Relaxed structures: P-3m1 TiSe2(0001) on F-43m ZnTe(110)

12 cells of TiSe2(0001) on 5 of ZnTe(110), with [1-210] along [1-11]; the film is strained by +1.1% and −0.9% in the plane and +0.5% along its normal. The learned potential PET-MAD placed the film on the substrate, for up to three pairs of terminations. DFT then relaxed up to 6 Å on each side of the interface, with the rest of the substrate held and the rest of the film rigid, and the same atoms of each slab alone.

The interface (48 Se, 45 Te, 24 Ti and 45 Zn atoms), relaxed in r2SCAN+rVV10:
162
Lattice="-8.606 6.0853 0 -4.303 -12.1707 0 0 0 43.2" pbc="T T F"
Te -6.458 -7.771 6.669
Te -10.761 -1.686 6.669
Te -6.458 -1.685 6.669
Te -2.155 -1.686 6.669
Te -6.458 4.4 6.669
Zn -8.611 -6.551 7.397
Zn -4.308 -6.551 7.397
Zn -8.611 -0.466 7.397
Zn -4.308 -0.466 7.397
Zn -8.611 5.62 7.397
Zn -6.456 -9.112 8.93
Zn -10.759 -3.026 8.93
Zn -6.456 -3.026 8.93
Zn -2.153 -3.026 8.93
Zn -6.456 3.059 8.93
Te -4.306 -10.643 9.034
Te -8.609 -4.557 9.034
Te -4.306 -4.557 9.034
Te -8.609 1.528 9.034
Te -4.306 1.528 9.034
Te -6.454 -7.624 11.138
Te -10.757 -1.538 11.138
Te -6.454 -1.538 11.138
Te -2.151 -1.538 11.138
Te -6.454 4.547 11.138
Zn -8.605 -6.096 11.181
Zn -4.302 -6.096 11.181
Zn -8.605 -0.011 11.181
Zn -4.302 -0.011 11.181
Zn -8.605 6.075 11.181
Te -4.303 -10.649 13.304
Zn -6.454 -9.128 13.304
Te -8.606 -4.564 13.304
Te -4.303 -4.564 13.304
Zn -10.757 -3.043 13.304
Zn -6.454 -3.043 13.304
Zn -2.151 -3.043 13.304
Te -8.606 1.521 13.304
Te -4.303 1.521 13.304
Zn -6.455 3.043 13.304
Te -6.454 -7.607 15.456
Zn -8.606 -6.085 15.456
Zn -4.303 -6.085 15.456
Te -10.757 -1.521 15.456
Te -6.455 -1.521 15.456
Te -2.151 -1.521 15.456
Zn -8.606 0 15.456
Zn -4.303 0 15.456
Zn 0 0 15.456
Te -6.455 4.564 15.456
Te -4.303 -10.649 17.607
Zn -6.454 -9.128 17.607
Te -8.606 -4.564 17.607
Te -4.303 -4.564 17.607
Zn -10.757 -3.043 17.607
Zn -6.454 -3.043 17.607
Zn -2.151 -3.043 17.607
Te -8.606 1.521 17.607
Te -4.303 1.521 17.607
Zn -6.455 3.043 17.607
Zn -8.611 -6.094 19.737
Zn -4.3 -6.089 19.742
Zn -8.601 -0.004 19.742
Zn -4.304 -0.009 19.74
Zn -8.601 6.066 19.729
Te -6.455 -7.613 19.756
Te -10.754 -1.529 19.764
Te -6.455 -1.536 19.769
Te -2.151 -1.537 19.77
Te -6.451 4.541 19.775
Te -4.3 -10.623 21.852
Zn -6.459 -9.109 21.938
Te -8.606 -4.549 21.877
Te -4.3 -4.542 21.882
Te -8.604 1.531 21.892
Te -4.308 1.525 21.89
Zn -10.754 -3.008 21.965
Zn -6.457 -3.013 21.975
Zn -2.144 -3.011 21.981
Zn -6.454 3.07 21.992
Zn -8.597 -6.514 23.546
Zn -4.301 -6.512 23.542
Zn -8.607 5.684 23.525
Zn -8.613 -0.441 23.558
Zn -4.303 -0.444 23.564
Te -6.446 -7.776 24.185
Te -10.77 -1.682 24.218
Te -6.461 -1.688 24.231
Te -2.129 -1.66 24.222
Te -6.462 4.45 24.219
Se -4.087 -9.451 27.503
Se -3.734 -5.904 27.508
Se -9.803 -5.404 27.517
Se -6.586 -3.881 27.538
Se -3.387 -2.357 27.542
Se -9.439 -1.849 27.546
Se -3.011 1.196 27.521
Se -9.096 1.698 27.502
Se -8.743 5.251 27.508
Se -6.959 -7.42 27.586
Se -6.22 -0.318 27.566
Se -5.858 3.212 27.562
Ti -2.888 -7.748 29.031
Ti -11.866 -5.207 29.026
Ti -2.539 -4.192 29.032
Ti -2.18 -0.65 29.038
Ti -7.908 3.409 29.036
Ti -6.124 -9.271 29.06
Ti -8.999 -7.244 29.074
Ti -5.767 -5.72 29.073
Ti -8.629 -3.699 29.061
Ti -5.414 -2.175 29.079
Ti -8.278 -0.139 29.056
Ti -5.048 1.375 29.093
Se -1.339 -2.541 30.547
Se -5.278 -11.166 30.558
Se -8.141 -9.133 30.59
Se -4.909 -7.613 30.565
Se -11.037 -7.093 30.562
Se -7.799 -5.572 30.589
Se -4.557 -4.066 30.578
Se -10.673 -3.555 30.551
Se -7.44 -2.03 30.58
Se -4.195 -0.512 30.583
Se -10.312 0.002 30.556
Se -7.091 1.527 30.578
Se -4.105 -9.471 33.612
Se -6.973 -7.443 33.612
Se -3.746 -5.921 33.612
Se -9.842 -5.414 33.612
Se -6.615 -3.893 33.612
Se -3.388 -2.372 33.612
Se -9.484 -1.864 33.612
Se -6.256 -0.343 33.612
Se -3.029 1.178 33.612
Se -9.125 1.685 33.612
Se -5.898 3.207 33.612
Se -8.766 5.235 33.612
Ti -6.143 -9.321 35.132
Ti -2.916 -7.8 35.132
Ti -9.012 -7.293 35.132
Ti -5.784 -5.771 35.132
Ti -11.88 -5.264 35.132
Ti -2.557 -4.25 35.132
Ti -8.653 -3.743 35.132
Ti -5.426 -2.222 35.132
Ti -2.199 -0.7 35.132
Ti -8.294 -0.193 35.132
Ti -5.067 1.328 35.132
Ti -7.936 3.357 35.132
Se -5.309 -11.177 36.648
Se -8.178 -9.148 36.648
Se -4.951 -7.627 36.648
Se -11.047 -7.12 36.648
Se -7.819 -5.598 36.648
Se -4.592 -4.077 36.648
Se -10.688 -3.57 36.648
Se -1.365 -2.556 36.648
Se -7.461 -2.049 36.648
Se -4.234 -0.527 36.648
Se -10.329 -0.02 36.648
Se -7.102 1.501 36.648

The strained slab of P-3m1 TiSe2(0001) alone (48 Se and 24 Ti atoms), relaxed in r2SCAN+rVV10:
72
Lattice="-8.606 6.0853 0 -4.303 -12.1707 0 0 0 22.4" pbc="T T F"
Se -4.081 -9.449 6.578
Se -6.95 -7.42 6.578
Se -3.724 -5.898 6.578
Se -9.819 -5.392 6.578
Se -6.592 -3.87 6.578
Se -3.364 -2.349 6.578
Se -9.461 -1.841 6.577
Se -6.233 -0.32 6.578
Se -3.007 1.201 6.578
Se -9.102 1.707 6.578
Se -5.875 3.23 6.578
Se -8.744 5.258 6.577
Ti -6.125 -9.284 8.1
Ti -2.893 -7.767 8.099
Ti -8.993 -7.256 8.1
Ti -5.762 -5.738 8.101
Ti -11.862 -5.227 8.101
Ti -2.538 -4.214 8.1
Ti -8.63 -3.71 8.099
Ti -5.407 -2.185 8.1
Ti -2.176 -0.667 8.099
Ti -8.275 -0.157 8.101
Ti -5.045 1.361 8.1
Ti -7.914 3.39 8.1
Se -5.285 -11.152 9.615
Se -8.153 -9.123 9.615
Se -4.927 -7.601 9.616
Se -11.022 -7.095 9.615
Se -7.796 -5.573 9.615
Se -4.567 -4.052 9.616
Se -10.664 -3.544 9.616
Se -1.341 -2.53 9.615
Se -7.436 -2.024 9.615
Se -4.209 -0.502 9.615
Se -10.305 0.005 9.615
Se -7.078 1.527 9.616
Se -4.098 -9.473 12.669
Se -6.967 -7.445 12.669
Se -3.74 -5.923 12.669
Se -9.836 -5.416 12.669
Se -6.608 -3.895 12.669
Se -3.381 -2.374 12.669
Se -9.477 -1.866 12.669
Se -6.25 -0.345 12.669
Se -3.022 1.176 12.669
Se -9.118 1.683 12.669
Se -5.891 3.205 12.669
Se -8.76 5.233 12.669
Ti -6.136 -9.323 14.189
Ti -2.909 -7.802 14.189
Ti -9.005 -7.295 14.189
Ti -5.778 -5.773 14.189
Ti -11.874 -5.266 14.189
Ti -2.551 -4.252 14.189
Ti -8.646 -3.745 14.189
Ti -5.419 -2.224 14.189
Ti -2.192 -0.702 14.189
Ti -8.288 -0.195 14.189
Ti -5.061 1.326 14.189
Ti -7.929 3.355 14.189
Se -5.303 -11.179 15.706
Se -8.171 -9.15 15.706
Se -4.944 -7.629 15.706
Se -11.04 -7.122 15.706
Se -7.813 -5.6 15.706
Se -4.586 -4.079 15.706
Se -10.681 -3.572 15.706
Se -1.358 -2.558 15.706
Se -7.454 -2.051 15.706
Se -4.227 -0.529 15.706
Se -10.323 -0.022 15.706
Se -7.096 1.499 15.706
